Relaxed crystal structures

Dy3TlS (Pnma), relaxed in r2SCAN+rVV10:
{"group": "Pnma", "cell": {"a": 8.927, "b": 3.91, "c": 14.633}, "sites": [["Dy", "4c", 0.029, 0.25, 0.1114], ["Dy", "4c", 0.1652, 0.25, 0.5115], ["Dy", "4c", 0.2914, 0.25, 0.7829], ["Tl", "4c", 0.4335, 0.25, 0.1719], ["S", "4c", 0.1598, 0.25, 0.9455]]}

LaCrSe3 (Pnma), relaxed in r2SCAN+rVV10:
{"group": "Pnma", "cell": {"a": 8.143, "b": 3.978, "c": 13.849}, "sites": [["La", "4c", 0.0937, 0.25, 0.171], ["Cr", "4c", 0.3442, 0.25, 0.9482], ["Se", "4c", 0.1931, 0.25, 0.7895], ["Se", "4c", 0.3386, 0.25, 0.5038], ["Se", "4c", 0.4833, 0.25, 0.1098]]}

Gd2ReC2 (Pnma), relaxed in r2SCAN+rVV10:
{"group": "Pnma", "cell": {"a": 6.582, "b": 5.192, "c": 9.878}, "sites": [["Gd", "4c", 0.0292, 0.25, 0.2142], ["Gd", "4c", 0.1847, 0.25, 0.5521], ["Re", "4c", 0.2247, 0.25, 0.8637], ["C", "4c", 0.3196, 0.25, 0.046], ["C", "4c", 0.458, 0.25, 0.7413]]}

GaCrSe3 (Pnma), relaxed in r2SCAN+rVV10:
{"group": "Pnma", "cell": {"a": 10.155, "b": 3.747, "c": 12.381}, "sites": [["Ga", "4c", 0.2295, 0.25, 0.2047], ["Cr", "4c", 0.4044, 0.25, 0.889], ["Se", "4c", 0.2664, 0.25, 0.3945], ["Se", "4c", 0.4157, 0.25, 0.6788], ["Se", "4c", 0.4254, 0.25, 0.0946]]}

SmCrS3 (Pnma), relaxed in r2SCAN+rVV10:
{"group": "Pnma", "cell": {"a": 7.634, "b": 3.739, "c": 13.011}, "sites": [["Sm", "4c", 0.0918, 0.25, 0.1711], ["Cr", "4c", 0.3455, 0.25, 0.9487], ["S", "4c", 0.1938, 0.25, 0.7894], ["S", "4c", 0.3393, 0.25, 0.5052], ["S", "4c", 0.4824, 0.25, 0.1116]]}

LiCu2O2 (Pnma), relaxed in r2SCAN+rVV10:
{"group": "Pnma", "cell": {"a": 5.643, "b": 2.835, "c": 12.323}, "sites": [["Li", "4c", 0.13, 0.25, 0.0722], ["Cu", "4c", 0.1236, 0.25, 0.4026], ["Cu", "4c", 0.122, 0.25, 0.756], ["O", "4c", 0.116, 0.25, 0.6062], ["O", "4c", 0.134, 0.25, 0.907]]}

NaCu2O2 (Pnma), relaxed in r2SCAN+rVV10:
{"group": "Pnma", "cell": {"a": 6.108, "b": 2.92, "c": 12.93}, "sites": [["Na", "4c", 0.1485, 0.25, 0.0777], ["Cu", "4c", 0.11, 0.25, 0.7562], ["Cu", "4c", 0.1366, 0.25, 0.3908], ["O", "4c", 0.0764, 0.25, 0.6155], ["O", "4c", 0.145, 0.25, 0.898]]}

CdVO3 (Pnma), relaxed in r2SCAN+rVV10:
{"group": "Pnma", "cell": {"a": 14.209, "b": 3.573, "c": 5.208}, "sites": [["Cd", "4c", 0.179, 0.25, 0.1304], ["V", "4c", 0.419, 0.25, 0.0852], ["O", "4c", 0.0563, 0.25, 0.4612], ["O", "4c", 0.3067, 0.25, 0.8933], ["O", "4c", 0.3915, 0.25, 0.3968]]}

TlFeBr3 (Pnma), relaxed in r2SCAN+rVV10:
{"group": "Pnma", "cell": {"a": 9.235, "b": 3.975, "c": 14.862}, "sites": [["Tl", "4c", 0.0576, 0.25, 0.1715], ["Fe", "4c", 0.3391, 0.25, 0.9472], ["Br", "4c", 0.2262, 0.25, 0.7941], ["Br", "4c", 0.3237, 0.25, 0.5043], ["Br", "4c", 0.4759, 0.25, 0.1006]]}

KMnCl3 (Pnma), relaxed in r2SCAN+rVV10:
{"group": "Pnma", "cell": {"a": 8.674, "b": 3.836, "c": 14.228}, "sites": [["K", "4c", 0.0689, 0.25, 0.1758], ["Mn", "4c", 0.3333, 0.25, 0.9447], ["Cl", "4c", 0.214, 0.25, 0.7916], ["Cl", "4c", 0.3293, 0.25, 0.5076], ["Cl", "4c", 0.4782, 0.25, 0.1016]]}

PrCrSe3 (Pnma), relaxed in r2SCAN+rVV10:
{"group": "Pnma", "cell": {"a": 8.087, "b": 3.951, "c": 13.812}, "sites": [["Pr", "4c", 0.0953, 0.25, 0.1709], ["Cr", "4c", 0.3451, 0.25, 0.949], ["Se", "4c", 0.1926, 0.25, 0.7904], ["Se", "4c", 0.3403, 0.25, 0.5038], ["Se", "4c", 0.483, 0.25, 0.1113]]}
